Relaxed structures from a DFT study of an In dangling bond (backed by two P and one O) near the interface of Al2O3 on In-terminated InP(001)

They can include metastable forms and reference structures, such as a clean host or a free molecule. Learned potentials proposed many of the starting structures, and made any amorphous part.

A reaction's end (Al58H2In56O98P48), relaxed in r2SCAN:
262
Lattice="11.8136 0 0 0 11.8136 0 0.3338 0.4991 31.6408" pbc="T T T"
In 0.609 0.226 0.104
In 11.37 6.309 0.122
O 7.895 10.83 0.116
In 8.964 3.058 0.176
In 6.067 11.794 0.492
In 2.936 9.071 1.012
In 8.938 9.252 0.973
H 4.028 3.71 1.149
P 1.815 1.892 1.633
P 7.449 1.726 1.736
P 10.3 4.618 1.721
P 4.816 4.743 1.723
P 1.351 7.357 1.788
P 7.341 7.477 1.809
P 10.708 10.774 1.858
P 4.538 10.608 2.09
In 0.132 3.093 3.077
In 9.029 0.27 3.226
In 3.025 6 3.197
In 2.911 0.391 3.321
In 6.078 3.199 3.326
In 8.89 6.064 3.283
In 0.096 9.083 3.309
In 5.977 8.97 3.405
P 10.445 1.763 4.728
P 1.55 4.559 4.687
P 10.405 7.568 4.722
P 7.533 10.544 4.697
P 4.559 1.721 4.762
P 7.493 4.639 4.85
P 4.425 7.51 4.763
P 1.598 10.544 4.779
In 0.068 0.219 6.185
In 6.025 0.191 6.189
In 3.046 3.161 6.221
In 0.112 6.095 6.164
In 8.963 9.066 6.21
In 8.993 3.162 6.272
In 5.962 6.106 6.257
In 3.036 9.067 6.254
P 1.558 1.68 7.685
P 7.48 1.672 7.702
P 4.493 4.632 7.723
P 10.461 4.661 7.712
P 1.545 7.582 7.694
P 7.459 7.611 7.69
P 4.539 10.547 7.694
P 10.421 10.553 7.686
In 3.037 0.208 9.156
In 8.952 0.201 9.179
In 0.1 3.158 9.177
In 5.995 3.158 9.167
In 3.023 6.12 9.175
In 8.953 6.137 9.153
In 5.993 9.076 9.184
In 11.882 9.069 9.159
P 4.502 1.697 10.641
P 7.472 4.662 10.628
P 4.518 7.577 10.65
P 1.532 10.559 10.633
P 10.429 1.682 10.655
P 1.539 4.668 10.658
P 10.42 7.596 10.659
P 7.47 10.547 10.66
In 6.008 0.247 12.108
In 3.019 3.187 12.097
In 8.959 3.197 12.093
In 6.012 6.123 12.142
In 2.988 9.042 12.064
In 8.934 9.059 12.127
In 11.883 0.202 12.159
In 11.88 6.122 12.162
P 4.483 10.526 13.474
P 1.519 1.764 13.591
P 7.481 1.756 13.571
P 4.505 4.639 13.589
P 10.413 4.629 13.642
P 1.533 7.627 13.631
P 7.512 7.567 13.649
P 10.368 10.537 13.627
In 3.048 12.042 14.903
In 3.018 6.103 15.046
In 6.004 9.154 14.966
In 8.93 0.283 15.069
In 5.961 3.162 15.076
In 11.781 9.014 15.127
In 11.853 3.171 15.179
In 8.964 6.059 15.177
P 4.616 7.575 16.442
P 1.423 10.731 16.37
P 4.64 1.461 16.45
P 7.286 10.758 16.464
P 7.438 4.561 16.647
P 1.571 4.689 16.588
P 10.41 1.632 16.669
P 10.496 7.438 16.747
In 2.976 9.108 17.452
In 8.82 9.112 17.544
In 3.035 2.917 17.65
In 6.324 6.42 17.96
In 0.329 0.406 18.188
In 8.84 2.972 18.176
In 0.473 6.153 18.45
O 1.482 7.946 18.354
In 6.023 0.339 18.453
O 7.291 8.101 18.599
O 1.489 2.019 18.78
O 7.746 1.397 19.148
O 4.41 3.306 19.156
H 9.598 4.045 19.302
O 2.637 10.15 19.304
O 8.584 10.245 19.355
O 3.316 5.974 19.664
Al 1.272 8.996 19.735
O 4.281 0.672 19.758
O 5.59 10.236 19.795
O 0.655 4.59 19.907
Al 7.102 9.293 19.907
Al 4.545 4.815 19.993
O 6.02 5.82 19.964
O 11.374 9.338 19.972
O 11.504 11.782 20.115
Al 1.073 2.91 20.23
Al 10.057 10.661 20.321
Al 3.935 10.836 20.319
O 11.688 6.945 20.626
Al 4.327 2.221 20.741
Al 7.901 1.415 20.958
O 11.356 2.465 20.994
O 6.193 2.175 21.126
Al 3.02 6.796 21.135
O 2.215 8.322 21.091
O 2.543 2.921 21.224
O 9.469 0.452 21.333
Al 0.382 5.489 21.393
O 7.1 8.234 21.376
Al 6.139 6.715 21.531
Al 10.912 8.336 21.487
O 4.691 4.015 21.588
O 9.52 9.549 21.603
O 8.47 3.059 21.698
Al 11.316 0.802 21.804
O 3.136 10.637 21.986
Al 10.198 3.253 22.12
Al 6.631 3.672 22.123
O 2.048 5.641 22.137
O 4.473 6.9 22.133
O 7.235 11.949 22.14
O 4.212 1.167 22.348
O 10.857 4.883 22.395
O 1.187 0.894 22.549
O 6.849 5.439 22.55
Al 3.006 4.063 22.584
O 9.798 7.384 22.617
Al 2.105 9.249 22.616
Al 8.411 8.57 22.668
O 0.285 9.06 22.668
Al 5.885 1.063 22.818
Al 8.886 11.518 23.003
Al 2.798 12.117 23.001
O 10.781 11.469 23.218
O 10.91 2.283 23.428
O 6.42 2.675 23.576
Al 10.168 6.021 23.637
O 1.543 3.715 23.752
O 2.821 8.099 23.786
O 8.478 9.984 23.847
Al 0.968 2.031 23.949
O 4.072 4.734 23.884
Al 3.753 6.557 23.958
O 7.535 7.713 24.012
Al 11.713 10.224 23.972
O 8.739 1.113 24.149
Al 7.144 6.025 24.244
O 1.731 10.335 24.231
O 8.848 5.2 24.437
O 2.727 1.222 24.548
O 6.06 0.439 24.605
O 11.647 6.359 24.578
Al 7.243 1.74 24.803
Al 1.102 5.096 24.848
O 5.244 6.851 24.847
Al 10.209 1.63 25.083
Al 2.338 8.974 25.251
Al 8.103 8.967 25.275
O 11.998 1.435 25.411
Al 4.967 4.545 25.391
O 6.701 4.767 25.416
O 2.53 5.961 25.382
O 10.944 9.569 25.41
O 6.287 9.59 25.568
O 9.383 7.602 25.734
O 10.126 3.316 25.938
Al 8.432 4.136 25.887
Al 11.302 7.768 25.862
Al 5.342 8.184 26.028
Al 3.628 1.398 26.061
Al 6.016 11.256 26.09
O 7.742 2.507 26.245
O 4.543 2.965 26.171
O 0.988 4.268 26.434
O 1.188 8.307 26.388
O 3.667 8.754 26.37
O 9.668 0.472 26.487
O 4.507 11.844 26.78
O 8.518 9.748 26.868
Al 10.209 10.531 26.878
Al 0.701 0.979 26.993
O 4.438 5.333 27.002
Al 2.549 5.117 27.097
Al 11.337 3.571 27.198
O 11.048 6.548 27.181
Al 9.282 6.658 27.218
O 6.497 7.475 27.218
O 12.044 11.171 27.227
O 2.333 1.49 27.306
O 8.597 5.062 27.419
O 6.872 12.116 27.44
Al 8.373 1.304 27.601
Al 2.528 8.097 27.755
Al 4.77 3.657 27.91
O 11.478 1.986 28.035
O 1.861 6.408 28.155
Al 7.585 8.888 28.22
Al 5.524 6.344 28.253
O 3.019 3.879 28.423
O 10.73 9.497 28.417
O 6.127 4.646 28.628
Al 11.983 6.124 28.59
O 4.094 7.539 28.551
O 8.777 7.504 28.62
O 5.998 9.715 28.561
Al 5.33 12.187 28.574
O 4.8 2.116 28.727
O 11.512 4.422 28.747
O 8.49 2.689 28.752
Al 0.365 10.385 28.777
Al 7.861 4.278 28.897
O 1.949 9.519 28.866
Al 2.983 1.905 28.952
O 9.188 12.148 29.054
O 3.607 11.956 29.346
Al 10.656 1.211 29.44
Al 5.133 8.582 29.548
Al 9.928 8.442 29.65
O 11.387 7.218 29.748
O 8.385 9.568 29.724
O 6.128 7.146 29.895
O 11.819 11.735 29.916
Al 2.97 10.5 29.99
Al 8.013 11.235 30.005
O 1.687 2.25 30.114
Al 0.449 3.53 30.137
O 6.398 12.029 30.055
In 3.094 5.342 30.484
O 8.134 4.859 30.595
O 10.857 2.499 30.723
O 4.145 9.383 30.708
O 0.983 5.015 30.907
O 10.245 8.435 31.417
O 2.092 10.83 31.463
In 6.875 6.283 31.602

A reaction's end (Al58H2In56O98P48), relaxed in r2SCAN:
262
Lattice="11.8136 0 0 0 11.8136 0 0.3338 0.4991 31.6408" pbc="T T T"
In 0.519 0.162 0.033
In 6.384 5.674 0.017
In 11.409 6.33 0.134
O 7.92 10.851 0.101
In 8.972 3.072 0.179
In 6.111 0.032 0.484
In 2.933 9.077 1.004
In 8.943 9.256 0.952
H 2.475 2.533 1.269
P 4.57 4.46 1.445
P 10.273 4.669 1.721
P 7.473 1.755 1.753
P 1.382 7.348 1.8
P 7.327 7.495 1.757
P 1.527 1.663 1.876
P 10.714 10.783 1.869
P 4.565 10.615 2.048
In 3.181 5.937 3.05
In 9.027 0.29 3.227
In 5.981 3.294 3.193
In 11.84 3.265 3.212
In 8.835 6.107 3.275
In 0.106 9.066 3.297
In 3.031 0.3 3.439
In 6.006 8.968 3.381
P 1.621 4.639 4.664
P 4.43 7.512 4.721
P 10.395 7.578 4.712
P 7.536 10.56 4.691
P 4.596 1.769 4.766
P 10.427 1.775 4.756
P 7.447 4.635 4.804
P 1.583 10.529 4.802
In 0.126 6.122 6.148
In 0.071 0.235 6.203
In 6.038 0.209 6.189
In 3.038 3.176 6.214
In 5.959 6.121 6.229
In 3.053 9.045 6.244
In 8.96 9.079 6.206
In 8.95 3.193 6.262
P 1.563 1.696 7.687
P 7.477 1.687 7.711
P 4.493 4.648 7.712
P 10.46 4.675 7.685
P 1.548 7.591 7.697
P 7.457 7.617 7.679
P 4.542 10.553 7.678
P 10.418 10.563 7.687
In 3.044 0.211 9.149
In 8.957 6.148 9.14
In 8.951 0.213 9.181
In 5.987 3.175 9.166
In 11.903 3.174 9.167
In 3.025 6.123 9.175
In 5.994 9.083 9.175
In 11.883 9.08 9.159
P 4.502 1.704 10.638
P 7.476 4.673 10.621
P 4.519 7.585 10.645
P 1.536 10.569 10.63
P 10.431 1.693 10.652
P 1.535 4.673 10.654
P 10.421 7.603 10.654
P 7.468 10.553 10.655
In 6.008 0.253 12.106
In 3.015 3.192 12.094
In 8.957 3.205 12.09
In 6.014 6.13 12.137
In 2.989 9.048 12.062
In 8.933 9.064 12.123
In 11.884 0.211 12.156
In 11.879 6.128 12.159
P 4.483 10.531 13.473
P 1.519 1.769 13.592
P 7.481 1.761 13.569
P 4.505 4.644 13.583
P 10.412 4.634 13.641
P 1.534 7.631 13.629
P 7.513 7.573 13.647
P 10.368 10.542 13.622
In 3.047 12.045 14.904
In 3.018 6.106 15.044
In 6.003 9.158 14.966
In 8.93 0.287 15.067
In 5.959 3.166 15.074
In 11.781 9.018 15.125
In 11.852 3.176 15.179
In 8.963 6.063 15.177
P 4.617 7.577 16.442
P 1.423 10.733 16.37
P 4.64 1.465 16.45
P 7.287 10.761 16.465
P 7.436 4.564 16.646
P 1.572 4.692 16.588
P 10.409 1.635 16.668
P 10.496 7.441 16.746
In 2.975 9.109 17.453
In 8.82 9.114 17.546
In 3.036 2.92 17.651
In 6.322 6.422 17.963
In 0.328 0.407 18.19
In 8.838 2.973 18.176
O 1.481 7.946 18.355
In 6.022 0.34 18.454
In 0.472 6.153 18.452
O 7.29 8.103 18.6
O 1.49 2.02 18.782
O 7.745 1.399 19.15
O 4.41 3.305 19.16
H 9.599 4.048 19.299
O 2.636 10.149 19.305
O 8.583 10.244 19.359
O 3.321 5.975 19.667
Al 1.271 8.995 19.736
O 4.281 0.671 19.76
O 5.59 10.235 19.797
O 0.657 4.59 19.908
Al 7.101 9.293 19.91
Al 4.548 4.814 19.996
O 6.023 5.818 19.968
O 11.372 9.336 19.973
O 11.504 11.781 20.116
Al 1.074 2.91 20.233
Al 10.057 10.66 20.323
Al 3.935 10.836 20.32
O 11.686 6.943 20.627
Al 4.326 2.22 20.745
Al 7.901 1.414 20.959
O 11.356 2.464 20.995
O 6.191 2.172 21.13
Al 3.023 6.795 21.14
O 2.216 8.32 21.09
O 2.543 2.92 21.227
O 9.469 0.451 21.335
Al 0.383 5.489 21.394
O 7.101 8.233 21.378
Al 6.141 6.713 21.536
Al 10.911 8.334 21.488
O 4.692 4.014 21.591
O 9.52 9.549 21.607
O 8.469 3.058 21.699
Al 11.317 0.801 21.805
O 3.137 10.634 21.987
Al 10.198 3.252 22.12
Al 6.63 3.671 22.127
O 2.05 5.639 22.138
O 4.476 6.898 22.139
O 7.235 11.948 22.142
O 4.209 1.164 22.351
O 10.856 4.881 22.395
O 1.188 0.893 22.552
Al 3.008 4.063 22.588
O 6.85 5.436 22.555
O 9.798 7.382 22.621
Al 2.106 9.246 22.615
Al 8.41 8.569 22.673
O 0.286 9.059 22.666
Al 5.884 1.061 22.819
Al 8.885 11.517 23.007
Al 2.796 12.112 23.007
O 10.78 11.469 23.22
O 10.911 2.285 23.43
O 6.418 2.673 23.579
Al 10.169 6.017 23.639
O 1.545 3.716 23.758
O 2.818 8.094 23.786
O 4.075 4.731 23.889
O 8.474 9.983 23.852
Al 0.969 2.032 23.951
Al 3.755 6.555 23.967
O 7.532 7.709 24.014
Al 11.712 10.222 23.969
O 8.739 1.116 24.149
Al 7.144 6.021 24.25
O 1.731 10.335 24.227
O 8.85 5.197 24.443
O 6.061 0.435 24.604
O 2.726 1.219 24.554
O 11.65 6.355 24.578
Al 7.241 1.739 24.805
Al 1.108 5.096 24.857
O 5.242 6.845 24.863
Al 10.212 1.632 25.083
Al 2.334 8.973 25.247
Al 8.097 8.964 25.279
O 12 1.437 25.412
Al 4.965 4.544 25.402
O 6.701 4.762 25.423
O 2.537 5.956 25.393
O 10.94 9.561 25.401
O 6.284 9.583 25.578
O 9.38 7.598 25.738
O 10.13 3.316 25.949
Al 8.435 4.132 25.894
Al 11.298 7.763 25.859
Al 5.341 8.177 26.047
Al 3.623 1.395 26.07
Al 6.011 11.253 26.087
O 4.539 2.961 26.179
O 7.742 2.502 26.251
O 0.991 4.267 26.443
O 1.185 8.304 26.383
O 3.664 8.761 26.363
O 9.67 0.468 26.48
O 4.503 11.839 26.781
O 8.518 9.743 26.873
Al 10.206 10.522 26.869
Al 0.699 0.974 26.992
O 4.438 5.322 27.021
Al 2.552 5.106 27.117
Al 11.343 3.574 27.212
O 11.043 6.526 27.171
Al 9.277 6.65 27.22
O 6.509 7.465 27.226
O 12.041 11.164 27.208
O 2.33 1.481 27.321
O 8.6 5.053 27.429
O 6.867 12.113 27.434
Al 8.373 1.292 27.59
Al 2.536 8.094 27.747
Al 4.766 3.651 27.923
O 11.483 1.986 28.035
O 1.86 6.414 28.148
Al 7.599 8.874 28.232
Al 5.534 6.334 28.267
O 3.014 3.858 28.441
O 10.741 9.466 28.397
O 4.108 7.55 28.53
O 6.136 4.625 28.633
Al 11.987 6.12 28.57
O 8.788 7.497 28.625
O 6.021 9.704 28.587
Al 5.331 12.184 28.575
O 4.804 2.109 28.736
O 8.552 2.681 28.749
O 11.566 4.412 28.775
Al 0.362 10.372 28.753
Al 7.874 4.261 28.912
O 1.948 9.516 28.856
Al 2.987 1.902 28.967
O 9.172 12.125 29.029
O 3.613 11.947 29.345
Al 10.61 1.234 29.416
Al 5.143 8.565 29.559
Al 9.945 8.432 29.654
O 8.404 9.553 29.738
O 11.371 7.164 29.758
O 6.121 7.118 29.909
O 11.778 11.732 29.87
Al 2.975 10.489 29.976
Al 8.008 11.218 29.997
O 6.402 12.029 30.054
O 1.714 2.219 30.183
Al 0.482 3.52 30.174
O 8.116 4.836 30.61
In 3.103 5.421 30.565
O 10.875 2.479 30.735
O 4.139 9.373 30.704
O 1.015 4.955 31.025
O 10.344 8.506 31.404
O 2.088 10.833 31.443

A reaction's end (Al58H2In56O98P48), relaxed in r2SCAN:
262
Lattice="11.8136 0 0 0 11.8136 0 0.3338 0.4991 31.6408" pbc="T T T"
In 6.453 5.718 0
In 0.511 0.138 0.069
In 8.986 3.051 0.139
O 7.889 10.851 0.107
In 2.759 3.307 0.219
In 11.501 6.295 0.162
In 6.061 0.044 0.42
In 8.92 9.231 0.905
In 2.939 9.086 1
P 4.516 4.76 1.542
P 7.409 1.782 1.696
P 10.283 4.647 1.692
P 1.543 1.72 1.822
P 1.353 7.41 1.839
P 7.309 7.49 1.765
P 10.644 10.783 1.853
P 4.55 10.645 2.037
In 5.894 3.283 3.137
In 8.964 0.312 3.195
In 11.819 3.203 3.184
In 3.061 6.075 3.214
In 8.844 6.096 3.249
In 0.044 9.114 3.309
In 2.973 0.336 3.386
In 5.974 8.996 3.368
P 4.54 1.788 4.741
P 10.364 1.78 4.745
P 1.542 4.626 4.686
P 7.377 4.646 4.737
P 10.359 7.587 4.71
P 7.502 10.578 4.681
P 4.417 7.589 4.781
P 1.548 10.565 4.79
In 6 0.234 6.169
In 11.839 0.257 6.191
In 3.003 3.195 6.217
In 8.88 3.211 6.227
In 0.072 6.131 6.164
In 5.941 6.133 6.229
In 8.926 9.094 6.199
In 3.002 9.106 6.271
P 1.523 1.712 7.68
P 7.435 1.706 7.7
P 4.467 4.665 7.705
P 10.393 4.682 7.672
P 1.51 7.609 7.694
P 7.428 7.634 7.676
P 4.511 10.597 7.684
P 10.386 10.576 7.68
In 8.922 6.165 9.146
In 3.007 0.242 9.158
In 8.919 0.232 9.169
In 5.955 3.191 9.167
In 11.858 3.192 9.154
In 2.996 6.143 9.168
In 5.961 9.105 9.168
In 11.85 9.097 9.16
P 4.473 1.725 10.642
P 10.4 1.707 10.645
P 1.502 4.688 10.638
P 7.445 4.687 10.622
P 4.492 7.602 10.637
P 1.507 10.585 10.629
P 7.442 10.57 10.647
P 10.393 7.617 10.653
In 5.985 0.269 12.104
In 2.984 3.215 12.091
In 8.933 3.221 12.09
In 5.987 6.15 12.137
In 2.965 9.065 12.06
In 8.908 9.083 12.121
In 11.858 0.229 12.155
In 11.857 6.144 12.157
P 4.464 10.545 13.469
P 1.498 1.784 13.588
P 7.462 1.774 13.566
P 10.395 4.647 13.637
P 4.481 4.66 13.58
P 1.516 7.644 13.625
P 7.493 7.587 13.643
P 10.348 10.556 13.62
In 3.033 0.25 14.902
In 3.001 6.122 15.048
In 5.989 9.174 14.965
In 8.914 0.304 15.068
In 5.94 3.182 15.071
In 11.765 9.033 15.123
In 11.839 3.193 15.18
In 8.949 6.079 15.177
P 4.633 1.473 16.446
P 4.609 7.589 16.438
P 1.414 10.743 16.366
P 7.279 10.771 16.465
P 7.423 4.575 16.642
P 1.562 4.703 16.592
P 10.402 1.648 16.665
P 10.489 7.452 16.743
In 2.97 9.121 17.448
In 8.815 9.124 17.545
In 3.035 2.931 17.652
In 6.316 6.435 17.964
In 0.324 0.418 18.185
In 8.834 2.988 18.175
O 1.482 7.954 18.353
In 6.03 0.347 18.457
In 0.473 6.162 18.465
O 7.288 8.113 18.601
O 1.492 2.025 18.778
O 7.76 1.4 19.145
O 4.42 3.308 19.151
H 9.596 4.067 19.292
O 2.648 10.152 19.304
O 8.595 10.246 19.36
O 3.333 5.977 19.664
Al 1.285 9 19.74
O 4.289 0.674 19.752
O 5.603 10.242 19.805
O 0.665 4.588 19.909
Al 7.112 9.297 19.921
Al 4.56 4.815 19.994
O 6.035 5.82 19.965
O 11.387 9.336 19.981
O 11.516 11.781 20.11
Al 1.083 2.909 20.236
Al 10.07 10.658 20.327
Al 3.946 10.839 20.321
O 11.693 6.938 20.623
Al 4.341 2.222 20.741
Al 7.921 1.411 20.957
O 11.368 2.462 21.001
O 6.21 2.167 21.122
Al 3.037 6.793 21.141
O 2.227 8.318 21.091
O 2.557 2.919 21.224
O 9.488 0.447 21.336
Al 0.395 5.485 21.396
O 7.115 8.231 21.384
Al 6.155 6.71 21.537
Al 10.925 8.331 21.492
O 4.709 4.007 21.583
O 9.53 9.543 21.607
O 8.487 3.054 21.696
Al 11.332 0.797 21.806
O 3.146 10.632 21.985
Al 10.213 3.249 22.132
Al 6.647 3.667 22.122
O 2.061 5.634 22.132
O 4.491 6.895 22.135
O 7.256 11.942 22.134
O 4.228 1.159 22.34
O 10.872 4.88 22.4
O 1.201 0.893 22.548
Al 3.018 4.06 22.588
O 6.868 5.433 22.552
O 9.819 7.379 22.628
Al 2.119 9.241 22.62
Al 8.428 8.564 22.679
O 0.299 9.051 22.671
Al 5.904 1.057 22.809
Al 8.903 11.512 23.012
Al 2.812 12.114 22.998
O 10.798 11.46 23.217
O 10.926 2.285 23.442
O 6.438 2.668 23.572
Al 10.187 6.014 23.648
O 1.561 3.71 23.762
O 2.839 8.089 23.785
O 4.099 4.728 23.873
O 8.496 9.977 23.861
Al 0.988 2.024 23.958
Al 3.77 6.546 23.976
O 7.565 7.699 24.021
Al 11.727 10.214 23.977
O 8.757 1.112 24.154
O 1.745 10.324 24.232
Al 7.158 6.014 24.251
O 8.87 5.186 24.446
O 2.741 1.211 24.545
O 6.084 0.424 24.582
O 11.665 6.348 24.592
Al 7.255 1.734 24.804
Al 1.127 5.089 24.868
O 5.272 6.839 24.851
Al 10.228 1.629 25.096
Al 8.13 8.95 25.291
Al 2.358 8.964 25.25
O 12.015 1.415 25.413
Al 4.984 4.519 25.384
O 6.721 4.75 25.419
O 2.562 5.941 25.385
O 10.95 9.555 25.41
O 6.32 9.56 25.58
O 9.401 7.583 25.757
Al 8.453 4.125 25.898
Al 11.319 7.755 25.873
O 10.151 3.311 25.976
Al 5.37 8.158 26.047
Al 3.648 1.371 26.062
O 4.57 2.935 26.13
Al 6.038 11.233 26.052
O 7.76 2.494 26.252
O 1.202 8.306 26.382
O 3.691 8.737 26.362
O 9.684 0.46 26.486
O 0.997 4.264 26.451
O 4.524 11.79 26.744
O 8.549 9.719 26.897
Al 10.227 10.514 26.883
Al 0.716 0.962 26.996
O 4.463 5.303 27.002
Al 2.583 5.07 27.141
Al 11.367 3.579 27.241
O 11.059 6.522 27.197
Al 9.294 6.636 27.239
O 6.53 7.446 27.24
O 12.03 11.16 27.235
O 2.355 1.424 27.31
O 8.609 5.041 27.44
O 6.897 12.077 27.402
Al 8.383 1.282 27.592
Al 2.564 8.07 27.747
Al 4.783 3.624 27.893
O 11.506 1.983 28.045
O 1.895 6.409 28.107
Al 5.525 6.313 28.258
Al 7.628 8.854 28.254
O 3.042 3.777 28.371
O 10.78 9.419 28.418
O 4.125 7.527 28.538
Al 5.355 12.141 28.53
O 4.86 2.053 28.622
O 6.128 4.613 28.642
Al 12.055 6.123 28.558
O 6.055 9.68 28.617
O 8.814 7.469 28.66
O 8.539 2.67 28.765
O 11.641 4.42 28.821
Al 0.383 10.353 28.77
Al 3.041 1.904 28.94
Al 7.858 4.249 28.909
O 1.974 9.508 28.855
O 9.193 12.117 29.032
O 3.659 11.93 29.338
Al 10.642 1.213 29.419
Al 5.146 8.544 29.564
Al 9.987 8.395 29.677
O 11.45 7.107 29.805
O 8.447 9.537 29.766
O 6.101 7.086 29.92
O 11.779 11.701 29.896
Al 2.996 10.488 29.972
Al 8.027 11.206 29.994
O 6.425 12.017 30.013
O 1.724 2.147 30.149
Al 0.553 3.489 30.174
O 8.11 4.836 30.611
O 10.9 2.475 30.727
O 4.149 9.36 30.713
H 4.284 2.99 30.872
O 1.271 4.739 31.19
O 10.359 8.441 31.43
O 2.097 10.828 31.436
